Relaxed surfaces of BiAlO3 (Pnma)

Miller indices refer to the conventional cell with roughly a = 5.3 Å, b = 7.5 Å, c = 5.3 Å. A slab's termination, or an adsorbate's site, needn't be the most stable one. Unless it was free, the lattice is the bulk crystal's, which may come from another functional.

A (100) slab with OH added as an adsorbate (8 Al, 8 Bi, 1 H and 25 O atoms, net moment 1 μB), relaxed in r2SCAN with the first 28 atoms held:
42
Lattice="5.3278 0 0 0 7.5489 0 0 0 24.8959" pbc="T T F"
O 1.492 3.88 6.113
O 1.492 7.443 6.113
Bi 2.431 1.887 6.495
O 4.928 5.662 7.022
Bi 2.661 5.662 7.201
O 0.423 1.887 7.286
Al 0.122 3.88 7.311
Al 0.122 7.443 7.311
O 3.784 0.288 8.112
O 3.784 3.486 8.112
O 1.118 4.031 8.804
O 1.118 7.293 8.804
Bi 5.307 1.887 9.614
O 3.03 5.662 9.678
Al 2.695 3.781 9.76
Al 2.695 7.542 9.76
O 2.345 1.887 9.891
Bi 5.327 5.662 10.193
O 4.199 0.214 10.936
O 4.199 3.56 10.936
O 1.535 3.989 11.46
O 1.535 7.335 11.46
Bi 2.663 1.887 12.203
O 5.009 5.662 12.505
Al 0.031 0.007 12.636
Al 0.031 3.767 12.636
O 0.366 1.887 12.718
Bi 2.643 5.662 12.782
O 3.802 0.262 13.548
O 3.732 3.538 13.624
O 1.086 4.124 14.228
O 1.17 7.222 14.23
Al 2.871 0.054 15.05
O 3.176 5.714 15.134
Bi 0.069 1.857 15.204
Al 2.755 3.71 15.245
O 2.253 1.816 15.299
Bi 0.047 5.459 15.761
O 4.285 0.317 16.209
O 4.34 3.538 16.188
O 1.702 4.008 16.729
H 2.158 4.032 17.571

A (100) slab with OH added as an adsorbate (8 Al, 8 Bi, 1 H and 25 O atoms, net moment 1 μB), relaxed in r2SCAN with the first 28 atoms held:
42
Lattice="5.3278 0 0 0 7.5489 0 0 0 24.8959" pbc="T T F"
O 1.492 3.88 6.113
O 1.492 7.443 6.113
Bi 2.431 1.887 6.495
O 4.928 5.662 7.022
Bi 2.661 5.662 7.201
O 0.423 1.887 7.286
Al 0.122 3.88 7.311
Al 0.122 7.443 7.311
O 3.784 0.288 8.112
O 3.784 3.486 8.112
O 1.118 4.031 8.804
O 1.118 7.293 8.804
Bi 5.307 1.887 9.614
O 3.03 5.662 9.678
Al 2.695 3.781 9.76
Al 2.695 7.542 9.76
O 2.345 1.887 9.891
Bi 5.327 5.662 10.193
O 4.199 0.214 10.936
O 4.199 3.56 10.936
O 1.535 3.989 11.46
O 1.535 7.335 11.46
Bi 2.663 1.887 12.203
O 5.009 5.662 12.505
Al 0.031 0.007 12.636
Al 0.031 3.767 12.636
O 0.366 1.887 12.718
Bi 2.643 5.662 12.782
O 3.743 0.174 13.52
O 3.739 3.602 13.531
O 1.099 4.139 14.375
O 1.114 7.153 14.35
Al 2.824 0.107 15.022
Al 2.802 3.661 15.027
O 2.308 1.874 15.209
O 3.187 5.681 15.16
Bi 0.078 1.942 15.772
Bi 5.246 5.675 15.803
O 4.173 0.203 16.263
O 4.123 3.602 16.262
H 1.848 2.008 17.617
O 0.904 2.21 17.653

A (100) slab with OH added as an adsorbate (8 Al, 8 Bi, 1 H and 25 O atoms, net moment 1 μB), relaxed in r2SCAN with the first 28 atoms held:
42
Lattice="5.3278 0 0 0 7.5489 0 0 0 24.8959" pbc="T T F"
O 1.492 3.88 6.113
O 1.492 7.443 6.113
Bi 2.431 1.887 6.495
O 4.928 5.662 7.022
Bi 2.661 5.662 7.201
O 0.423 1.887 7.286
Al 0.122 3.88 7.311
Al 0.122 7.443 7.311
O 3.784 0.288 8.112
O 3.784 3.486 8.112
O 1.118 4.031 8.804
O 1.118 7.293 8.804
Bi 5.307 1.887 9.614
O 3.03 5.662 9.678
Al 2.695 3.781 9.76
Al 2.695 7.542 9.76
O 2.345 1.887 9.891
Bi 5.327 5.662 10.193
O 4.199 0.214 10.936
O 4.199 3.56 10.936
O 1.535 3.989 11.46
O 1.535 7.335 11.46
Bi 2.663 1.887 12.203
O 5.009 5.662 12.505
Al 0.031 0.007 12.636
Al 0.031 3.767 12.636
O 0.366 1.887 12.718
Bi 2.643 5.662 12.782
O 3.78 0.259 13.585
O 3.78 3.513 13.589
O 1.159 3.956 14.205
O 1.165 7.363 14.197
Al 2.766 0.088 15.069
Bi 0.046 1.895 15.121
Al 2.763 3.687 15.074
O 3.021 5.667 15.258
O 2.185 1.887 15.481
O 4.194 0.294 16.22
O 4.183 3.504 16.221
Bi 4.891 5.645 16.398
O 3.797 5.69 18.16
H 3.775 6.594 18.497

A (100) slab (8 Al, 8 Bi and 24 O atoms), relaxed in r2SCAN with the first 28 atoms held:
40
Lattice="5.3278 0 0 0 7.5489 0 0 0 24.8959" pbc="T T F"
O 1.492 3.88 6.113
O 1.492 7.443 6.113
Bi 2.431 1.887 6.495
O 4.928 5.662 7.022
Bi 2.661 5.662 7.201
O 0.423 1.887 7.286
Al 0.122 3.88 7.311
Al 0.122 7.443 7.311
O 3.784 0.288 8.112
O 3.784 3.486 8.112
O 1.118 4.031 8.804
O 1.118 7.293 8.804
Bi 5.307 1.887 9.614
O 3.03 5.662 9.678
Al 2.695 3.781 9.76
Al 2.695 7.542 9.76
O 2.345 1.887 9.891
Bi 5.327 5.662 10.193
O 4.199 0.214 10.936
O 4.199 3.56 10.936
O 1.535 3.989 11.46
O 1.535 7.335 11.46
Bi 2.663 1.887 12.203
O 5.009 5.662 12.505
Al 0.031 0.007 12.636
Al 0.031 3.767 12.636
O 0.366 1.887 12.718
Bi 2.643 5.662 12.782
O 3.785 0.261 13.594
O 3.779 3.521 13.59
O 1.119 4.065 14.283
O 1.119 7.27 14.284
Al 2.787 0.104 15.085
Al 2.782 3.665 15.084
O 3.084 5.666 15.107
Bi 0 1.87 15.191
O 2.264 1.885 15.373
Bi 5.09 5.648 15.905
O 4.158 0.103 16.283
O 4.144 3.673 16.287

A (100) slab with OH added as an adsorbate (8 Al, 8 Bi, 1 H and 25 O atoms, net moment 1 μB), relaxed in HSE06+D4 with the first 28 atoms held:
42
Lattice="5.3278 0 0 0 7.5489 0 0 0 24.8959" pbc="T T F"
O 1.492 3.88 6.113
O 1.492 7.443 6.113
Bi 2.431 1.887 6.495
O 4.928 5.662 7.022
Bi 2.661 5.662 7.201
O 0.423 1.887 7.286
Al 0.122 3.88 7.311
Al 0.122 7.443 7.311
O 3.784 0.288 8.112
O 3.784 3.486 8.112
O 1.118 4.031 8.804
O 1.118 7.293 8.804
Bi 5.307 1.887 9.614
O 3.03 5.662 9.678
Al 2.695 3.781 9.76
Al 2.695 7.542 9.76
O 2.345 1.887 9.891
Bi 5.327 5.662 10.193
O 4.199 0.214 10.936
O 4.199 3.56 10.936
O 1.535 3.989 11.46
O 1.535 7.335 11.46
Bi 2.663 1.887 12.203
O 5.009 5.662 12.505
Al 0.031 0.007 12.636
Al 0.031 3.767 12.636
O 0.366 1.887 12.718
Bi 2.643 5.662 12.782
O 3.797 0.266 13.526
O 3.731 3.536 13.602
O 1.088 4.118 14.211
O 1.17 7.221 14.216
Al 2.867 0.061 15.019
Bi 0.069 1.856 15.147
O 3.184 5.72 15.104
Al 2.76 3.708 15.216
O 2.229 1.821 15.254
Bi 0.047 5.441 15.703
O 4.359 3.524 16.129
O 4.288 0.342 16.164
O 1.716 4.025 16.695
H 2.172 4.044 17.534
